Relaxed crystal structures

Al3Ge (P63/mmc), relaxed in r2SCAN:
{"group": "P6_3/mmc", "cell": {"a": 2.879, "c": 18.416}, "sites": [["Al", "4f", "1/3", "2/3", 0.6263], ["Al", "2c", "1/3", "2/3", 0.25], ["Ge", "2a", 0, 0, 0]]}

Ge (Fm-3m), relaxed in r2SCAN:
{"group": "Fm-3m", "cell": {"a": 4.238}, "sites": [["Ge", "4a", 0, 0, 0]]}

Zr2AlO (P63/mmc), relaxed in r2SCAN:
{"group": "P6_3/mmc", "cell": {"a": 3.135, "c": 15.04}, "sites": [["Zr", "4f", "1/3", "2/3", 0.5966], ["Al", "2c", "1/3", "2/3", 0.25], ["O", "2a", 0, 0, 0]]}

GaAl (P63/mmc), relaxed in r2SCAN:
{"group": "P6_3/mmc", "cell": {"a": 2.872, "c": 18.509}, "sites": [["Al", "4f", "1/3", "2/3", 0.6246], ["Ga", "2c", "1/3", "2/3", 0.25], ["Ga", "2a", 0, 0, 0]]}

Mo2AlB (P63/mmc), relaxed in PBEsol:
{"group": "P6_3/mmc", "cell": {"a": 3.056, "c": 13.24}, "sites": [["Mo", "4f", "1/3", "2/3", 0.592], ["Al", "2c", "1/3", "2/3", 0.25], ["B", "2a", 0, 0, 0]]}

Pt2NbAl (P63/mmc), relaxed in r2SCAN:
{"group": "P6_3/mmc", "cell": {"a": 4.241, "c": 8.364}, "sites": [["Pt", "4f", "1/3", "2/3", 0.5866], ["Nb", "2c", "1/3", "2/3", 0.25], ["Al", "2a", 0, 0, 0]]}

Tc3Al (P63/mmc), relaxed in PBEsol:
{"group": "P6_3/mmc", "cell": {"a": 2.761, "c": 17.094}, "sites": [["Tc", "4f", "1/3", "2/3", 0.6269], ["Tc", "2c", "1/3", "2/3", 0.25], ["Al", "2a", 0, 0, 0]]}

HgAlO2 (P63/mmc), relaxed in r2SCAN:
{"group": "P6_3/mmc", "cell": {"a": 2.898, "c": 13.301}, "sites": [["O", "4f", "1/3", "2/3", 0.0711], ["Hg", "2c", "1/3", "2/3", 0.25], ["Al", "2a", 0, 0, 0]]}

Tc3Al (P63/mmc), relaxed in r2SCAN:
{"group": "P6_3/mmc", "cell": {"a": 2.773, "c": 17.152}, "sites": [["Tc", "4f", "1/3", "2/3", 0.6267], ["Tc", "2c", "1/3", "2/3", 0.25], ["Al", "2a", 0, 0, 0]]}

Re3Al (P63/mmc), relaxed in r2SCAN:
{"group": "P6_3/mmc", "cell": {"a": 2.773, "c": 17.592}, "sites": [["Re", "4f", "1/3", "2/3", 0.6261], ["Re", "2c", "1/3", "2/3", 0.25], ["Al", "2a", 0, 0, 0]]}

WRe2Al (P63/mmc), relaxed in r2SCAN:
{"group": "P6_3/mmc", "cell": {"a": 2.785, "c": 17.82}, "sites": [["Re", "4f", "1/3", "2/3", 0.6232], ["W", "2c", "1/3", "2/3", 0.25], ["Al", "2a", 0, 0, 0]]}
